Relaxed structures from a DFT study of the reaction O-Hf(C5H5)(NMe2)2* + H2O → O-Hf(NMe2)2(OH)* + CpH (co-reactant's ligand exchange; following O-H* + HfCp(NMe2)3 → O-Hf(C5H5)(NMe2)2* + HNMe2; the grafted Hf is bonded to one O of the surface) on α-cristobalite SiO2(101) with 4.9 single silanols per nm²

They can include metastable forms and reference structures, such as a clean host or a free molecule. Learned potentials proposed many of the starting structures, and made any amorphous part.

A slab (C4H28HfN2O65Si32), relaxed in r2SCAN+rVV10 with the first 40 atoms held:
132
Lattice="12.8567 0 0 -2.0524 12.6918 0 0 0 25" pbc="T T F"
H 7.08 2.814 6
H 3.353 5.987 6
H -0.375 9.16 6
H 8.755 12.333 6
H 1.73 0.184 6.474
H 10.859 3.357 6.474
H 7.132 6.53 6.474
H 3.405 9.703 6.474
O 5.86 1.102 7.332
O 2.133 4.275 7.332
O 11.262 7.448 7.332
O 7.535 10.621 7.332
Si 6.589 2.542 7.355
Si 2.862 5.715 7.355
Si -0.866 8.888 7.355
Si 8.264 12.061 7.355
Si 2.254 0.294 7.843
O 9.266 0.518 7.774
Si 11.383 3.467 7.843
O 5.539 3.691 7.774
Si 7.656 6.64 7.843
O 1.812 6.864 7.774
Si 3.929 9.813 7.843
O 10.942 10.037 7.774
O 0 2.816 7.898
O 9.129 5.989 7.898
O 5.402 9.162 7.898
O 1.675 12.335 7.898
Si 5.232 0.017 8.345
O 2.383 1.84 8.29
Si 1.505 3.19 8.345
O 11.512 5.013 8.29
Si 10.634 6.363 8.345
O 7.785 8.186 8.29
Si 6.907 9.536 8.345
O 4.058 11.358 8.29
O 7.806 2.577 8.414
O 4.078 5.75 8.414
O 0.351 8.923 8.414
O 9.48 12.096 8.414
Si 9.11 1.722 8.847
Si 10.773 11.238 8.848
O 10.408 2.681 8.861
Si 5.377 4.89 8.852
O 6.678 5.848 8.865
Si 1.65 8.065 8.855
O 2.954 9.017 8.865
O -0.774 12.186 8.866
O 5.275 0.638 9.836
O 1.539 3.828 9.825
O 10.681 7.012 9.818
O 6.891 10.159 9.838
O 8.953 1.15 10.344
O 5.185 4.297 10.344
O 10.504 10.669 10.334
O 1.459 7.493 10.357
O 0.141 2.11 11.231
O 9.191 5.346 11.185
Si 9.997 6.747 11.247
O 1.784 11.636 11.214
Si 4.625 0.358 11.287
Si 0.893 3.544 11.269
O 5.48 8.521 11.331
Si 6.271 9.94 11.312
O 3.592 1.557 11.629
O -0.149 4.728 11.62
O 8.984 7.951 11.587
O 5.28 11.147 11.703
Si 11.053 10.825 11.846
Si 9.438 1.391 11.87
Si 5.676 4.489 11.876
Si 1.92 7.679 11.899
O -0.335 10.172 11.926
O 10.9 0.758 12.135
O 7.158 3.897 12.102
O 3.394 7.068 12.145
O 9.58 2.964 12.224
O 5.777 6.058 12.248
Si 8.698 4.307 12.334
O 2.021 9.233 12.325
Si 1.169 10.618 12.318
O -1.655 12.377 12.275
O 5.756 0.368 12.44
Si 12.456 1.086 12.375
O 2.059 3.571 12.39
O 11.148 6.727 12.386
Si 4.942 7.428 12.398
O 7.467 9.941 12.398
Si -0.389 5.864 12.747
O 8.357 0.678 12.811
Si 3.37 2.695 12.759
O 4.646 3.689 12.834
O 0.876 6.868 12.837
Si 8.766 9.055 12.752
O 10.052 10.034 12.844
Si 5.09 12.304 12.838
O -0.155 1.778 13.833
O 8.904 5.021 13.789
O 1.25 11.312 13.763
O 5.124 8.008 13.919
H 0.76 1.758 14.149
O 3.005 2.006 14.192
H 9.798 4.957 14.154
O -0.732 5.154 14.175
H 8.7 7.379 14.232
H 6.035 8.153 14.211
O 8.434 8.304 14.159
H -0.401 4.259 14.308
O 5.067 11.758 14.341
H 3.389 1.144 14.395
H 4.551 10.987 14.665
H 11.443 8.717 14.982
H 4.006 9.044 14.958
H -1.187 10.436 15.308
O 3.576 9.802 15.388
Hf 1.781 10.558 15.521
C -1.025 9.434 15.717
H 0.284 7.098 15.789
N 0.382 9.201 15.988
H 5.714 0.05 16.214
C 0.636 7.864 16.491
H 4.634 1.39 16.626
H 11.225 9.345 16.628
H 1.706 7.707 16.65
N 1.703 12.158 16.752
C 4.901 0.355 16.88
H 2.312 0.886 17.358
H 0.128 7.699 17.45
H -0.247 11.883 17.487
C 0.601 12.562 17.602
H 5.294 0.358 17.905
H 0.89 12.56 18.663

A slab (C4H28HfN2O65Si32), relaxed in r2SCAN+rVV10 with the first 40 atoms held:
132
Lattice="12.8567 0 0 -2.0524 12.6918 0 0 0 25" pbc="T T F"
H 7.08 2.814 6
H 3.353 5.987 6
H -0.375 9.16 6
H 8.755 12.333 6
H 1.73 0.184 6.474
H 10.859 3.357 6.474
H 7.132 6.53 6.474
H 3.405 9.703 6.474
O 5.86 1.102 7.332
O 2.133 4.275 7.332
O 11.262 7.448 7.332
O 7.535 10.621 7.332
Si 6.589 2.542 7.355
Si 2.862 5.715 7.355
Si -0.866 8.888 7.355
Si 8.264 12.061 7.355
Si 2.254 0.294 7.843
O 9.266 0.518 7.774
Si 11.383 3.467 7.843
O 5.539 3.691 7.774
Si 7.656 6.64 7.843
O 1.812 6.864 7.774
Si 3.929 9.813 7.843
O 10.942 10.037 7.774
O 0 2.816 7.898
O 9.129 5.989 7.898
O 5.402 9.162 7.898
O 1.675 12.335 7.898
Si 5.232 0.017 8.345
O 2.383 1.84 8.29
Si 1.505 3.19 8.345
O 11.512 5.013 8.29
Si 10.634 6.363 8.345
O 7.785 8.186 8.29
Si 6.907 9.536 8.345
O 4.058 11.358 8.29
O 7.806 2.577 8.414
O 4.078 5.75 8.414
O 0.351 8.923 8.414
O 9.48 12.096 8.414
Si 9.108 1.721 8.849
Si 1.649 8.063 8.849
Si 10.78 11.238 8.849
O 10.407 2.677 8.864
Si 5.376 4.892 8.854
O 6.679 5.847 8.863
O 2.951 9.02 8.865
O -0.774 12.193 8.864
O 5.256 0.679 9.815
O 1.545 3.832 9.824
O 10.637 7.004 9.827
O 6.913 10.152 9.839
O 8.947 1.134 10.349
O 1.446 7.463 10.334
O 10.576 10.662 10.342
O 5.182 4.318 10.351
O 0.094 2.174 11.234
O 1.784 11.685 11.208
Si 4.581 0.428 11.254
Si 0.885 3.587 11.27
O 9.195 5.38 11.291
Si 9.995 6.787 11.29
O 5.478 8.526 11.343
Si 6.292 9.919 11.306
O 3.566 1.619 11.623
O -0.13 4.796 11.606
O 9 8.008 11.645
O 5.282 11.144 11.651
Si 9.453 1.381 11.869
Si 5.68 4.515 11.881
Si 1.952 7.668 11.857
Si -1.748 10.873 11.856
O -0.282 10.225 12.036
O 10.91 0.753 12.144
O 7.148 3.877 12.086
O 3.415 7.031 12.077
O 9.558 2.947 12.218
O 2.101 9.239 12.204
O -1.604 12.439 12.22
O 5.806 6.076 12.271
Si 1.258 10.615 12.315
O 5.767 0.463 12.365
Si 12.466 1.118 12.369
O 2.033 3.589 12.409
Si 8.676 4.295 12.382
O 11.18 6.785 12.39
Si 4.943 7.432 12.425
O 7.465 9.969 12.415
Si 5.057 12.34 12.701
O 8.385 0.616 12.828
Si 3.36 2.739 12.787
O 4.641 3.728 12.84
Si -0.364 5.918 12.753
O 0.906 6.919 12.838
Si 8.806 9.135 12.801
O 10.076 10.132 12.849
O -0.145 1.775 13.841
O 1.517 11.257 13.764
O 8.797 4.89 13.884
O 5.193 7.97 13.928
H 0.767 1.737 14.165
O 3.036 2.058 14.214
H 9.679 5.109 14.208
O -0.688 5.202 14.177
O 4.692 11.71 14.19
H -0.36 4.305 14.304
O 8.66 8.497 14.278
H 7.87 7.973 14.447
H 4.652 8.632 14.401
H 5.237 11 14.562
H 3.683 1.47 14.682
H 6.615 1.27 15.02
Hf 2.634 11.347 15.358
H 5.564 2.592 15.529
H -0.416 10.413 15.487
O 3.97 9.82 15.647
C 5.93 1.592 15.8
N 4.814 0.66 15.969
H 3.793 9.162 16.324
C -0.1 10.284 16.522
H 6.504 1.699 16.73
N 1.28 10.696 16.688
H 3.634 2.187 16.846
H -0.239 9.229 16.794
C 3.965 1.161 17.056
H 3.08 0.537 17.176
H -0.769 10.878 17.16
H 4.509 1.185 18.011
C 1.734 10.556 18.058
H 2.773 10.894 18.166
H 1.687 9.512 18.4
H 1.128 11.159 18.748

A slab (C4H28HfN2O65Si32), relaxed in r2SCAN+rVV10 with the first 40 atoms held:
132
Lattice="12.8567 0 0 -2.0524 12.6918 0 0 0 25" pbc="T T F"
H 7.08 2.814 6
H 3.353 5.987 6
H -0.375 9.16 6
H 8.755 12.333 6
H 1.73 0.184 6.474
H 10.859 3.357 6.474
H 7.132 6.53 6.474
H 3.405 9.703 6.474
O 5.86 1.102 7.332
O 2.133 4.275 7.332
O 11.262 7.448 7.332
O 7.535 10.621 7.332
Si 6.589 2.542 7.355
Si 2.862 5.715 7.355
Si -0.866 8.888 7.355
Si 8.264 12.061 7.355
Si 2.254 0.294 7.843
O 9.266 0.518 7.774
Si 11.383 3.467 7.843
O 5.539 3.691 7.774
Si 7.656 6.64 7.843
O 1.812 6.864 7.774
Si 3.929 9.813 7.843
O 10.942 10.037 7.774
O 0 2.816 7.898
O 9.129 5.989 7.898
O 5.402 9.162 7.898
O 1.675 12.335 7.898
Si 5.232 0.017 8.345
O 2.383 1.84 8.29
Si 1.505 3.19 8.345
O 11.512 5.013 8.29
Si 10.634 6.363 8.345
O 7.785 8.186 8.29
Si 6.907 9.536 8.345
O 4.058 11.358 8.29
O 7.806 2.577 8.414
O 4.078 5.75 8.414
O 0.351 8.923 8.414
O 9.48 12.096 8.414
Si 9.108 1.72 8.852
O 10.407 2.678 8.864
Si 5.377 4.891 8.854
O 6.679 5.849 8.863
Si 1.65 8.063 8.851
O 2.952 9.021 8.864
Si 10.781 11.238 8.853
O -0.776 12.195 8.863
O 5.229 0.689 9.81
O 1.523 3.839 9.818
O 10.658 7.006 9.823
O 6.902 10.176 9.831
O 5.197 4.308 10.349
O 1.463 7.459 10.337
O 8.946 1.145 10.357
O 10.589 10.66 10.35
O 9.174 5.368 11.238
O 1.73 11.721 11.211
Si 4.543 0.456 11.251
O 0.073 2.185 11.251
Si 0.855 3.606 11.262
Si 9.978 6.774 11.261
O 5.465 8.533 11.291
Si 6.259 9.941 11.289
O 3.541 1.661 11.623
O -0.171 4.815 11.581
O 8.972 7.993 11.587
O 5.246 11.149 11.661
Si 9.424 1.382 11.889
Si 5.661 4.527 11.886
Si 1.934 7.698 11.868
Si 11.086 10.871 11.88
O 3.398 7.077 12.14
O -0.302 10.256 12.113
O 10.885 0.776 12.186
O 9.524 2.951 12.248
O 7.133 3.917 12.151
O 5.788 6.097 12.239
O 2.066 9.269 12.188
O -1.658 12.438 12.246
O 5.745 0.489 12.343
Si 12.445 1.135 12.395
O 2.007 3.646 12.389
Si 8.675 4.318 12.375
O 11.129 6.784 12.398
Si 4.941 7.461 12.397
O 7.436 9.977 12.4
Si 1.25 10.657 12.35
Si -0.394 5.931 12.736
Si 8.757 9.106 12.745
Si 5.009 12.342 12.718
O 8.352 0.608 12.833
Si 3.318 2.778 12.793
O 4.61 3.761 12.842
O 0.869 6.937 12.825
O 10.032 10.095 12.839
O 8.909 4.995 13.841
O 1.578 11.304 13.774
O -0.138 1.793 13.86
O 5.142 8.088 13.886
H 0.788 1.788 14.154
O 2.96 2.116 14.21
H 9.819 4.957 14.168
O -0.733 5.204 14.155
H 6.055 8.126 14.199
O 8.412 8.375 14.161
O 4.595 11.753 14.202
H -0.312 4.355 14.331
H 8.769 7.491 14.3
H 6.297 1.586 14.56
H 5.123 11.096 14.672
H 3.65 1.628 14.798
H -0.469 11.883 15.177
C 5.895 1.846 15.537
H 5.613 2.906 15.494
Hf 2.506 11.646 15.48
N 4.727 1.026 15.877
C -0.451 11.546 16.215
H 6.697 1.746 16.279
H -1.074 10.644 16.289
O 3.798 10.481 16.383
H 3.863 9.558 16.625
N 0.911 11.283 16.653
H -0.925 12.323 16.833
H 3.865 2.631 16.954
C 4.121 1.573 17.097
H 3.213 1.03 17.351
H 4.809 1.515 17.951
C 0.942 10.835 18.031
H 0.345 9.922 18.165
H 1.965 10.627 18.346
H 0.525 11.595 18.708
